Relaxed point defects in Cd4TeS3 (R3m)

Each is one defect in a periodic cell, named by the atoms that it adds and removes. Nearby atoms may have rearranged, and its site needn't be the most stable one. Unless it was free, the lattice is the bulk crystal's, which may come from another functional.

One interstitial H atom (Cd28HS21Te7, charge +1), relaxed in r2SCAN+rVV10:
57
Lattice="-10.6219 -3.6795 0 -8.4975 7.3591 0 -2.1244 -1.2265 -13.9223" pbc="T T T"
Cd -10.651 -1.285 -13.898
Cd -2.22 -1.257 -13.91
Cd -14.849 -1.236 -13.885
Cd -6.417 -1.151 -13.888
Cd -17.068 2.409 -13.886
Cd -12.695 2.384 -13.877
Cd -8.504 2.459 -13.9
S -14.862 -1.228 -11.381
S -10.626 -1.225 -11.393
S -6.365 -1.227 -11.387
S -17.012 2.438 -11.385
S -8.49 2.446 -11.394
S -12.736 2.464 -11.378
S -10.628 6.13 -11.401
Cd -10.632 -3.672 -10.666
Cd -12.742 0.01 -10.654
Cd -8.499 -0.004 -10.661
Cd -14.888 3.672 -10.689
Cd -10.6 3.684 -10.655
Cd -16.991 -0.01 -10.647
Cd -4.245 0.009 -10.649
S -10.599 -3.661 -8.126
S -12.723 0.015 -8.116
S -8.488 0.007 -8.12
S -4.232 0.034 -8.101
S -14.859 3.685 -8.145
S -10.578 3.695 -8.106
S -6.351 3.684 -8.11
Cd -12.696 4.941 -7.517
Cd -12.709 -2.433 -7.404
Cd -8.478 -2.432 -7.377
Cd -14.848 1.234 -7.391
Cd -10.606 1.239 -7.387
Cd -6.379 1.239 -7.377
Cd -8.457 4.943 -7.401
H -14.214 4.04 -5.417
S -13.139 4.686 -4.907
S -8.547 -2.467 -4.824
S -12.741 -2.373 -4.85
S -14.83 1.163 -4.837
S -6.402 1.247 -4.832
S -10.566 1.275 -4.84
S -8.398 4.914 -4.846
Cd -10.606 -1.14 -4.054
Cd -16.874 2.445 -4.026
Cd -4.29 2.415 -4.011
Cd -8.481 2.5 -3.99
Cd -6.578 -1.1 -3.919
Cd -12.704 2.237 -3.9
Cd -10.014 6.494 -3.815
Te -10.646 -1.261 -1.245
Te -6.368 -1.256 -1.166
Te -17.061 2.448 -1.229
Te -8.478 2.4 -1.203
Te -4.246 2.489 -1.222
Te -10.729 6.064 -1.217
Te -12.761 2.459 -1.146

One interstitial H atom (Cd64HS48Te16, charge -1), relaxed in r2SCAN+rVV10:
129
Lattice="-16.9951 0 0 -8.4975 -14.7182 0 -8.4975 4.9061 13.9223" pbc="T T T"
Cd -21.235 -14.709 0.005
Cd -16.986 -14.712 0.003
Cd -23.363 -11.038 0.001
Cd -19.115 -11.034 0.012
Cd -14.868 -11.045 0.003
Cd -21.235 -7.356 0.003
Cd -16.992 -7.361 0.003
S -14.857 -11.052 2.513
S -23.37 -11.048 2.511
S -19.115 -11.043 2.526
S -10.616 -11.044 2.507
S -16.993 -7.353 2.514
S -12.741 -7.363 2.51
S -8.491 -7.362 2.509
S -21.232 -7.347 2.512
S -19.106 -3.663 2.463
S -14.863 -3.683 2.51
S -10.613 -3.683 2.51
S -6.361 -3.682 2.509
S -16.99 -0.005 2.468
S -12.748 -0.006 2.515
S -8.474 -0.009 2.512
S -4.221 -0.012 2.454
Cd -19.108 -13.509 3.244
Cd -21.251 -9.804 3.242
Cd -16.977 -9.809 3.247
Cd -23.369 -13.497 3.297
Cd -14.837 -13.508 3.276
Cd -10.61 -13.504 3.26
Cd -12.738 -9.818 3.268
Cd -8.493 -9.817 3.269
Cd -19.112 -6.107 3.28
Cd -14.868 -6.132 3.269
Cd -10.616 -6.134 3.27
Cd -6.363 -6.132 3.269
Cd -12.741 -2.454 3.273
Cd -8.484 -2.456 3.269
Cd -16.991 -2.443 3.264
Cd -4.229 -2.448 3.258
S -25.506 -9.826 5.807
S -21.321 -9.757 5.757
S -16.922 -9.776 5.765
S -12.731 -9.825 5.807
S -19.113 -6.207 5.812
S -23.363 -6.114 5.807
S -14.871 -6.119 5.808
S -10.62 -6.135 5.81
S -21.238 -2.456 5.798
S -16.981 -2.451 5.803
S -12.759 -2.463 5.811
S -8.472 -2.465 5.808
S -10.606 1.127 5.759
S -19.107 1.231 5.8
S -14.772 1.279 5.826
S -6.427 1.261 5.807
Cd -25.438 -12.293 6.544
Cd -12.771 -12.291 6.545
Cd -21.2 -4.922 6.545
Cd -17.029 -4.918 6.546
Cd -19.111 -1.223 6.548
Cd -14.865 -1.168 6.547
Cd -6.361 -1.183 6.545
Cd -17.132 -12.187 6.632
Cd -19.12 -8.749 6.631
Cd -23.407 -8.561 6.567
Cd -14.836 -8.568 6.566
Cd -10.621 -8.59 6.568
Cd -12.749 -4.905 6.569
Cd -8.492 -4.905 6.569
Cd -10.614 -1.276 6.569
Cd -21.039 -12.149 6.664
H -19.147 -11.06 7.408
S -27.617 -8.585 9.108
S -23.379 -8.584 9.112
S -14.86 -8.583 9.112
S -25.495 -4.91 9.109
S -21.248 -4.882 9.088
S -16.988 -4.882 9.09
S -12.743 -4.911 9.109
S -23.346 -1.248 9.089
S -19.118 -1.23 9.09
S -14.891 -1.249 9.091
S -10.621 -1.24 9.114
S -21.215 2.44 9.089
S -17.023 2.44 9.088
S -8.349 2.369 9.15
S -19.119 -8.426 9.151
S -12.899 2.363 9.172
Cd -19.12 -11.042 9.341
Cd -27.616 -11.039 9.869
Cd -23.43 -11.037 9.908
Cd -14.813 -11.036 9.905
Cd -25.494 -7.359 9.881
Cd -12.745 -7.359 9.881
Cd -21.274 -7.314 9.9
Cd -16.966 -7.315 9.9
Cd -23.368 -3.68 9.87
Cd -19.119 -3.676 9.867
Cd -14.87 -3.681 9.871
Cd -10.622 -3.681 9.882
Cd -12.773 -0.054 9.91
Cd -21.239 -0.003 9.868
Cd -16.996 -0.003 9.868
Cd -8.472 -0.047 9.902
Te -10.599 3.676 12.365
Te -29.733 -7.355 12.689
Te -25.493 -7.358 12.688
Te -21.253 -7.374 12.706
Te -16.979 -7.372 12.705
Te -27.614 -3.684 12.689
Te -23.368 -3.69 12.681
Te -19.117 -3.679 12.677
Te -14.86 -3.682 12.681
Te -25.504 -0.004 12.706
Te -21.238 -0.001 12.677
Te -16.994 -0.002 12.677
Te -12.723 -0.002 12.712
Te -23.368 3.697 12.71
Te -19.111 3.688 12.68
Te -14.864 3.692 12.711
Cd -12.619 4.833 13.842
Cd -19.116 -6.134 13.906
Cd -21.246 -2.453 13.911
Cd -16.987 -2.455 13.911
Cd -23.366 1.231 13.909
Cd -19.115 1.236 13.911
Cd -14.866 1.227 13.909
Cd -10.613 1.357 13.854
Cd -8.598 4.848 13.861

One interstitial H atom (Cd64HS48Te16, atomic moments summing to 0.7 μB), relaxed in r2SCAN+rVV10:
129
Lattice="-16.9951 0 0 -8.4975 -14.7182 0 -8.4975 4.9061 13.9223" pbc="T T T"
Cd -14.869 -11.054 0.007
Cd -19.129 -11.041 0.01
Cd -10.636 -11.027 0.005
Cd -16.994 -7.377 0.006
Cd -12.751 -7.347 0.007
Cd -14.886 -3.686 0.011
Cd -21.358 -14.676 0.097
Cd -23.383 -11.207 0.106
Cd -25.105 -14.492 0.223
H -23.444 -13.526 1.006
S -19.121 -11.048 2.521
S -14.872 -11.045 2.515
S -10.63 -11.045 2.518
S -16.989 -7.375 2.514
S -12.753 -7.366 2.515
S -21.24 -7.34 2.494
S -8.511 -7.333 2.497
S -19.145 -3.728 2.484
S -14.874 -3.688 2.521
S -10.601 -3.71 2.499
S -6.373 -3.692 2.511
S -8.473 -0.021 2.494
S -4.293 -0.025 2.492
S -23.379 -10.891 2.595
S -12.62 -0.085 2.586
S -17.171 -0.101 2.668
Cd -23.384 -13.501 2.988
Cd -19.067 -13.502 3.292
Cd -14.878 -13.497 3.271
Cd -10.713 -13.493 3.316
Cd -21.224 -9.769 3.292
Cd -17 -9.823 3.267
Cd -12.747 -9.815 3.267
Cd -8.533 -9.762 3.297
Cd -19.118 -6.153 3.271
Cd -14.873 -6.133 3.267
Cd -10.63 -6.14 3.277
Cd -6.376 -6.143 3.276
Cd -17.041 -2.53 3.309
Cd -12.716 -2.507 3.298
Cd -8.495 -2.464 3.276
Cd -4.24 -2.468 3.275
S -14.862 1.227 5.638
S -25.505 -9.81 5.836
S -21.238 -9.814 5.83
S -16.994 -9.817 5.805
S -12.747 -9.813 5.806
S -23.369 -6.138 5.817
S -19.114 -6.147 5.815
S -14.87 -6.134 5.806
S -10.627 -6.139 5.819
S -21.241 -2.461 5.816
S -16.992 -2.471 5.849
S -12.747 -2.468 5.836
S -8.496 -2.46 5.816
S -10.616 1.225 5.83
S -6.377 1.228 5.815
S -19.132 1.235 5.854
Cd -25.444 -12.292 6.52
Cd -21.282 -12.289 6.533
Cd -14.871 -8.584 6.545
Cd -14.87 -1.174 6.522
Cd -17.001 -12.263 6.576
Cd -12.752 -12.259 6.581
Cd -23.37 -8.594 6.566
Cd -19.12 -8.598 6.576
Cd -10.627 -8.589 6.581
Cd -21.238 -4.914 6.567
Cd -16.993 -4.913 6.579
Cd -12.751 -4.91 6.583
Cd -8.5 -4.911 6.569
Cd -19.113 -1.225 6.568
Cd -10.625 -1.228 6.566
Cd -6.37 -1.226 6.565
S -27.611 -8.595 9.121
S -23.367 -8.585 9.114
S -19.131 -8.609 9.114
S -14.868 -8.587 9.087
S -25.488 -4.91 9.113
S -21.244 -4.909 9.113
S -16.992 -4.894 9.115
S -12.748 -4.902 9.121
S -23.364 -1.236 9.111
S -19.121 -1.232 9.12
S -14.866 -1.224 9.084
S -10.615 -1.234 9.115
S -21.232 2.446 9.119
S -16.984 2.449 9.082
S -8.513 2.445 9.116
S -12.733 2.455 9.095
Cd -14.875 -11.047 9.81
Cd -17.007 -7.359 9.804
Cd -12.742 -7.358 9.847
Cd -27.597 -11.05 9.893
Cd -23.361 -11.046 9.857
Cd -25.489 -7.36 9.873
Cd -21.241 -7.358 9.872
Cd -23.366 -3.683 9.875
Cd -19.121 -3.683 9.88
Cd -14.87 -3.661 9.906
Cd -10.618 -3.683 9.875
Cd -21.243 -0.006 9.876
Cd -16.988 0.001 9.857
Cd -12.746 0.004 9.857
Cd -8.49 -0.004 9.872
Cd -19.129 -11.05 9.962
Te -17.037 -7.325 12.601
Te -23.344 3.625 12.609
Te -29.725 -7.378 12.652
Te -25.493 -7.367 12.687
Te -21.248 -7.385 12.687
Te -14.849 -3.807 12.725
Te -27.619 -3.686 12.688
Te -23.361 -3.698 12.687
Te -19.126 -3.667 12.691
Te -25.496 -0.03 12.685
Te -21.242 -0.003 12.689
Te -16.988 -0.015 12.676
Te -12.719 0.018 12.675
Te -19.184 3.722 12.713
Te -14.824 3.68 12.677
Te -10.357 3.811 12.767
Cd -16.954 -2.478 13.903
Cd -12.769 -2.442 13.898
Cd -14.866 1.228 13.921
Cd -19.111 1.251 13.906
Cd -10.598 1.316 13.884
Cd -16.986 4.888 13.9
Cd -12.639 4.862 13.895
